Relaxed structures: Pm-3m NiAl(110) on P4/mbm Nb3Si2(110)

6 cells of NiAl(110) on 2 of Nb3Si2(110), with [1-12] along [001]; the film is strained by −0.1% and −4.0% in the plane and +1.0% along its normal. The learned potential PET-MAD placed the film on the substrate, for up to three pairs of terminations. DFT then relaxed up to 6 Å on each side of the interface, with the rest of the substrate held and the rest of the film rigid, and the same atoms of each slab alone.

The interface (36 Al, 36 Nb, 36 Ni and 24 Si atoms), relaxed in r2SCAN+rVV10:
132
Lattice="6.9948 0 0 0 9.5031 0 0 0 38.4" pbc="T T F"
Si 3.496 5.939 6.718
Si 6.994 5.939 6.718
Si 0 8.319 6.718
Si 3.498 8.319 6.718
Nb 1.749 0.672 7.112
Nb 5.246 0.672 7.112
Nb 1.748 4.081 7.111
Nb 5.245 4.081 7.111
Si 0 2.375 7.932
Si 3.497 2.375 7.932
Nb 1.749 7.127 8.424
Nb 5.246 7.127 8.424
Nb 0 0.001 9.193
Nb 3.497 0.001 9.193
Nb 3.495 4.751 9.193
Nb 6.993 4.751 9.193
Nb 1.748 2.379 9.973
Nb 5.246 2.379 9.973
Si 3.497 7.128 10.358
Si 6.994 7.128 10.358
Si 0 1.167 11.563
Si 3.497 1.167 11.563
Si 0 3.585 11.563
Si 3.497 3.585 11.563
Nb 1.749 5.495 11.563
Nb 5.246 5.495 11.563
Nb 1.749 8.759 11.563
Nb 5.246 8.759 11.563
Si 0 7.127 12.772
Si 3.497 7.127 12.772
Nb 1.749 2.376 13.194
Nb 5.246 2.376 13.194
Nb 0 0 13.938
Nb 3.497 0 13.938
Nb 0 4.752 13.938
Nb 3.497 4.752 13.938
Nb 1.749 7.127 14.668
Nb 5.246 7.127 14.677
Si 0.001 2.377 15.107
Si 3.497 2.374 15.107
Nb 1.758 0.718 16.247
Nb 1.74 4.033 16.247
Nb 5.243 0.756 16.282
Nb 5.25 3.995 16.283
Si 3.536 5.897 16.342
Si 6.951 5.9 16.335
Si 3.542 8.354 16.335
Si 6.957 8.357 16.342
Si 0.056 2.32 17.497
Si 3.442 2.431 17.497
Nb 1.749 7.127 17.7
Nb 5.246 7.127 17.973
Nb 3.516 0.103 18.771
Nb 6.977 4.647 18.772
Nb 3.524 4.772 18.846
Nb 6.969 9.481 18.846
Nb 5.247 2.375 19.208
Nb 1.749 2.374 19.4
Si 0.401 6.946 19.777
Si 3.098 7.307 19.777
Al 1.683 0.034 21.253
Al 1.817 4.713 21.253
Ni 6.396 0.939 21.418
Al 3.968 1.451 21.416
Al 6.527 3.296 21.416
Ni 4.1 3.809 21.418
Ni 6.566 5.677 21.524
Al 4.196 6.134 21.511
Al 6.298 8.116 21.511
Ni 3.928 8.573 21.525
Ni 1.75 7.125 21.709
Ni 1.75 2.373 21.836
Ni 5.248 2.373 23.444
Al 5.213 0.013 23.512
Ni 2.872 0.765 23.536
Ni 0.629 3.98 23.536
Al 5.283 4.733 23.512
Ni 2.912 5.518 23.505
Ni 5.247 7.125 23.462
Ni 0.588 8.731 23.506
Al 0.519 1.568 23.594
Al 2.982 3.178 23.594
Al 0.58 6.341 23.612
Al 2.92 7.908 23.612
Ni 6.396 0.783 25.593
Al 4.084 1.582 25.572
Ni 1.751 2.372 25.589
Al 6.412 3.163 25.572
Ni 4.1 3.961 25.593
Al 1.762 4.749 25.594
Ni 6.417 5.531 25.589
Al 4.092 6.332 25.572
Ni 1.751 7.124 25.643
Al 6.404 7.916 25.572
Ni 4.079 8.717 25.588
Al 1.74 9.498 25.594
Ni 2.917 0.788 27.645
Al 0.585 1.58 27.637
Ni 5.249 2.372 27.645
Al 2.916 3.164 27.637
Ni 0.585 3.956 27.645
Al 5.248 4.748 27.637
Ni 2.917 5.54 27.645
Al 0.585 6.332 27.637
Ni 5.249 7.124 27.645
Al 2.916 7.916 27.637
Ni 0.585 8.708 27.645
Al 5.248 9.499 27.637
Ni 6.414 0.789 29.634
Ni 1.751 2.373 29.634
Ni 4.083 3.957 29.634
Ni 6.414 5.54 29.634
Ni 1.751 7.124 29.634
Ni 4.083 8.708 29.634
Al 4.082 1.581 29.683
Al 6.414 3.164 29.683
Al 1.751 4.748 29.683
Al 4.082 6.332 29.683
Al 6.414 7.916 29.683
Al 1.751 9.5 29.683
Ni 2.918 0.79 31.622
Ni 5.25 2.374 31.622
Ni 0.587 3.958 31.622
Ni 2.918 5.542 31.622
Ni 5.25 7.125 31.622
Ni 0.587 8.709 31.622
Al 5.25 -0.001 31.793
Al 0.586 1.583 31.793
Al 2.918 3.167 31.793
Al 5.25 4.751 31.793
Al 0.586 6.335 31.793
Al 2.918 7.919 31.793

The strained slab of Pm-3m NiAl(110) alone (36 Al and 36 Ni atoms), relaxed in r2SCAN+rVV10:
72
Lattice="6.9948 0 0 0 9.5031 0 0 0 24" pbc="T T F"
Al 4.085 1.575 6.771
Al 6.416 3.159 6.771
Al 1.753 4.743 6.771
Al 4.085 6.327 6.771
Al 6.416 7.911 6.771
Al 1.753 9.495 6.771
Ni 6.416 0.783 6.993
Ni 1.753 2.367 6.993
Ni 4.085 3.951 6.993
Ni 6.416 5.535 6.993
Ni 1.753 7.119 6.993
Ni 4.085 8.703 6.993
Ni 2.919 0.783 8.944
Al 0.587 1.575 8.916
Ni 5.25 2.367 8.944
Al 2.919 3.159 8.916
Ni 0.587 3.951 8.944
Al 5.25 4.743 8.916
Ni 2.919 5.535 8.944
Al 0.587 6.327 8.916
Ni 5.25 7.119 8.944
Al 2.919 7.911 8.916
Ni 0.587 8.703 8.944
Al 5.25 9.495 8.916
Ni 6.416 0.783 10.954
Al 4.085 1.575 10.972
Ni 1.753 2.367 10.954
Al 6.416 3.159 10.972
Ni 4.085 3.951 10.954
Al 1.753 4.743 10.972
Ni 6.416 5.535 10.954
Al 4.085 6.327 10.972
Ni 1.753 7.119 10.954
Al 6.416 7.911 10.972
Ni 4.085 8.703 10.954
Al 1.753 9.495 10.972
Ni 2.919 0.783 13.019
Al 0.587 1.575 13.011
Ni 5.251 2.367 13.019
Al 2.918 3.159 13.011
Ni 0.587 3.951 13.019
Al 5.25 4.743 13.011
Ni 2.919 5.535 13.019
Al 0.587 6.327 13.011
Ni 5.251 7.119 13.019
Al 2.918 7.911 13.011
Ni 0.587 8.703 13.019
Al 5.25 9.494 13.011
Ni 6.416 0.784 15.008
Ni 1.753 2.368 15.008
Ni 4.085 3.951 15.008
Ni 6.416 5.535 15.008
Ni 1.753 7.119 15.008
Ni 4.085 8.703 15.008
Al 4.084 1.575 15.057
Al 6.416 3.159 15.057
Al 1.753 4.743 15.057
Al 4.084 6.327 15.057
Al 6.416 7.911 15.057
Al 1.753 9.495 15.057
Ni 2.92 0.785 16.996
Ni 5.252 2.369 16.996
Ni 0.589 3.953 16.996
Ni 2.92 5.537 16.996
Ni 5.252 7.12 16.996
Ni 0.589 8.704 16.996
Al 0.588 1.578 17.167
Al 2.92 3.162 17.167
Al 5.252 4.746 17.167
Al 0.588 6.33 17.167
Al 2.92 7.913 17.167
Al 5.252 9.497 17.167

The interface (36 Al, 36 Nb, 36 Ni and 24 Si atoms), relaxed in r2SCAN+rVV10:
132
Lattice="6.9948 0 0 0 9.5031 0 0 0 38.4" pbc="T T F"
Si 3.488 7.126 6.51
Si 6.985 7.126 6.51
Nb 1.752 2.376 7.097
Nb 5.249 2.376 7.097
Nb 3.495 0.04 7.597
Nb 6.993 0.04 7.597
Nb 0.003 4.71 7.6
Nb 3.5 4.71 7.6
Nb 1.748 7.131 8.461
Nb 5.245 7.131 8.461
Si 0.002 2.374 8.85
Si 3.499 2.374 8.85
Nb 1.749 0.753 10.044
Nb 5.247 0.753 10.044
Nb 1.751 4.001 10.045
Nb 5.249 4.001 10.045
Si 0.001 5.907 9.985
Si 3.498 5.907 9.985
Si 0 8.349 9.986
Si 3.497 8.349 9.986
Si 0 2.376 11.217
Si 3.497 2.376 11.217
Nb 1.748 7.128 11.645
Nb 5.246 7.128 11.645
Nb 0 0 12.368
Nb 3.497 0 12.368
Nb 0 4.752 12.368
Nb 3.497 4.752 12.368
Nb 1.749 2.376 13.112
Nb 5.246 2.376 13.112
Si 0 7.127 13.535
Si 3.497 7.127 13.535
Si 0 1.167 14.744
Si 3.497 1.167 14.744
Si 0 3.585 14.744
Si 3.497 3.585 14.744
Nb 1.749 5.495 14.744
Nb 5.246 5.495 14.744
Nb 1.749 8.759 14.744
Nb 5.246 8.759 14.744
Si 0 7.128 15.939
Si 3.497 7.128 15.939
Nb 1.745 2.37 16.371
Nb 5.25 2.382 16.371
Nb 0 0.009 17.126
Nb 3.474 0.001 17.128
Nb 0 4.743 17.125
Nb 3.521 4.751 17.127
Nb 5.253 7.102 17.806
Nb 1.742 7.154 17.806
Si 0 2.376 18.386
Si 3.497 2.376 18.356
Nb 5.164 0.682 19.226
Nb 1.83 4.07 19.225
Nb 1.748 0.708 19.383
Nb 5.247 4.046 19.381
Si 0.122 5.946 19.523
Si 6.873 8.311 19.523
Si 3.503 5.986 19.56
Si 3.491 8.27 19.561
Ni 3.501 2.378 20.775
Al 5.742 6.338 21.63
Al 1.245 7.91 21.63
Al 3.542 0.13 21.687
Al 5.801 1.667 21.66
Al 1.188 3.078 21.656
Al 3.445 4.622 21.686
Ni 1.064 5.485 21.657
Ni 3.495 7.127 21.669
Ni 5.922 8.764 21.657
Ni 1.142 0.77 21.857
Ni 5.843 3.975 21.856
Ni 6.991 7.125 23.607
Al 2.361 1.613 23.725
Ni 6.991 2.374 23.72
Al 4.623 3.134 23.723
Ni 4.623 5.523 23.692
Al 2.314 6.339 23.691
Al 4.672 7.912 23.691
Ni 2.363 8.728 23.691
Ni 4.688 0.764 23.793
Ni 2.297 3.983 23.792
Al 0.001 4.766 23.77
Al 6.984 9.484 23.77
Al 5.827 6.339 25.745
Ni 3.493 7.126 25.745
Al 1.159 7.913 25.745
Ni 1.162 0.788 25.761
Al 5.831 1.585 25.791
Ni 3.493 2.374 25.772
Al 1.154 3.164 25.791
Ni 5.822 3.96 25.76
Al 3.498 4.755 25.784
Ni 1.172 5.544 25.784
Ni 5.813 8.707 25.784
Al 3.487 9.496 25.784
Ni 4.659 0.79 27.825
Al 2.326 1.582 27.817
Ni 6.99 2.374 27.825
Al 4.658 3.166 27.817
Ni 2.327 3.958 27.825
Al 6.99 4.75 27.817
Ni 4.659 5.542 27.825
Al 2.326 6.334 27.817
Ni 6.99 7.126 27.825
Al 4.658 7.918 27.817
Ni 2.327 8.71 27.825
Al 6.99 9.502 27.817
Ni 1.161 0.791 29.814
Ni 3.493 2.375 29.814
Ni 5.824 3.958 29.814
Ni 1.161 5.542 29.814
Ni 3.493 7.126 29.814
Ni 5.824 8.71 29.814
Al 5.824 1.583 29.863
Al 1.161 3.167 29.863
Al 3.492 4.75 29.863
Al 5.824 6.334 29.863
Al 1.161 7.918 29.863
Al 3.492 9.502 29.863
Ni 4.66 0.792 31.802
Ni 6.991 2.376 31.802
Ni 2.328 3.96 31.802
Ni 4.66 5.544 31.802
Ni 6.991 7.127 31.802
Ni 2.328 8.711 31.802
Al 6.991 0.001 31.973
Al 2.328 1.585 31.973
Al 4.659 3.169 31.973
Al 6.991 4.753 31.973
Al 2.328 6.337 31.973
Al 4.659 7.921 31.973

The interface (36 Al, 36 Nb, 36 Ni and 24 Si atoms), relaxed in r2SCAN+rVV10:
132
Lattice="6.9948 0 0 0 9.5031 0 0 0 40.32" pbc="T T F"
Si 0 6.14 7.249
Si 3.497 6.14 7.249
Nb 1.75 4.236 7.463
Nb 5.247 4.236 7.463
Si 0 2.38 8.222
Si 3.498 2.38 8.222
Nb 1.749 7.166 8.896
Nb 5.247 7.166 8.896
Nb 0.002 0.028 9.469
Nb 3.5 0.028 9.469
Nb 3.496 4.78 9.572
Nb 6.993 4.78 9.572
Nb 1.749 2.35 10.251
Nb 5.247 2.35 10.251
Si -0.001 7.174 10.716
Si 3.497 7.174 10.716
Si 0.001 1.168 11.854
Si 3.498 1.168 11.854
Si 0 3.56 11.884
Si 3.498 3.56 11.884
Nb 1.75 5.499 11.927
Nb 5.247 5.499 11.927
Nb 1.75 8.775 11.925
Nb 5.248 8.775 11.925
Si 0 7.127 13.085
Si 3.497 7.127 13.085
Nb 1.749 2.376 13.508
Nb 5.246 2.376 13.508
Nb 0 0 14.252
Nb 3.497 0 14.252
Nb 0 4.752 14.252
Nb 3.497 4.752 14.252
Nb 1.749 7.127 14.996
Nb 5.246 7.127 14.996
Si 0 2.376 15.418
Si 3.497 2.376 15.418
Nb 1.747 0.728 16.564
Nb 5.245 0.733 16.563
Nb 1.754 3.989 16.611
Nb 5.246 3.996 16.613
Si 0.001 5.938 16.617
Si 3.501 5.951 16.607
Si 0.001 8.331 16.643
Si 3.503 8.349 16.681
Si 3.5 2.282 17.839
Si 6.988 2.296 17.816
Nb 1.762 7.157 18.257
Nb 5.248 7.169 18.295
Nb 3.542 4.717 18.865
Nb 6.987 4.702 18.88
Nb 6.951 9.417 19.044
Nb 3.49 9.411 19.169
Nb 1.728 2.1 19.679
Nb 5.246 2.164 19.69
Si 0.052 7.189 20.354
Si 3.504 7.185 20.431
Nb 1.76 5.273 20.841
Nb 5.3 5.301 21.012
Si 0.05 3.337 21.103
Si 3.486 3.393 21.059
Al 0.763 9.459 21.845
Al 3.161 1.351 22.492
Ni 2.973 8.509 22.578
Ni 0.614 7.081 22.709
Al 5.31 7.776 22.655
Ni 5.513 0.654 22.762
Ni 0.83 2.219 22.866
Al 5.343 3.045 22.923
Al 3.045 6.204 22.978
Ni 2.991 3.858 23.135
Al 0.594 4.684 23.151
Ni 5.312 5.436 23.392
Ni 1.868 0.655 24.608
Ni 6.553 8.638 24.675
Al 4.189 9.357 24.717
Al 6.525 1.475 24.846
Ni 4.131 2.206 24.838
Al 1.856 7.822 24.787
Al 1.793 3.002 25.011
Ni 1.877 5.413 25.048
Al 6.59 6.318 25.044
Ni 4.179 7.014 24.982
Ni 6.46 3.859 25.078
Al 4.122 4.581 25.134
Ni 5.319 0.677 26.862
Al 2.98 1.44 26.91
Al 5.369 7.847 26.943
Ni 3.03 8.6 26.867
Al 0.686 9.408 26.854
Ni 0.619 2.271 27.006
Al 5.297 3.027 27.005
Al 0.665 4.652 27.029
Ni 5.346 5.46 27.022
Al 3.017 6.241 27.018
Ni 0.726 7.05 26.997
Ni 2.959 3.815 27.061
Ni 1.833 0.686 29.028
Al 6.496 1.478 29.019
Ni 4.165 2.27 29.028
Al 1.832 3.062 29.019
Ni 6.496 3.854 29.028
Al 4.164 4.646 29.019
Ni 1.833 5.438 29.028
Al 6.496 6.23 29.019
Ni 4.165 7.022 29.028
Al 1.832 7.814 29.019
Ni 6.496 8.606 29.028
Al 4.164 9.397 29.019
Ni 5.33 0.687 31.017
Ni 0.667 2.271 31.017
Ni 2.999 3.854 31.017
Ni 5.33 5.438 31.017
Ni 0.667 7.022 31.017
Ni 2.999 8.606 31.017
Al 2.998 1.479 31.065
Al 5.33 3.062 31.065
Al 0.667 4.646 31.065
Al 2.998 6.23 31.065
Al 5.33 7.814 31.065
Al 0.667 9.398 31.065
Ni 1.834 0.688 33.005
Ni 4.166 2.272 33.005
Ni 6.497 3.856 33.005
Ni 1.834 5.439 33.005
Ni 4.166 7.023 33.005
Ni 6.497 8.607 33.005
Al 6.497 1.481 33.175
Al 1.834 3.065 33.175
Al 4.166 4.649 33.175
Al 6.497 6.233 33.175
Al 1.834 7.816 33.175
Al 4.166 9.4 33.175
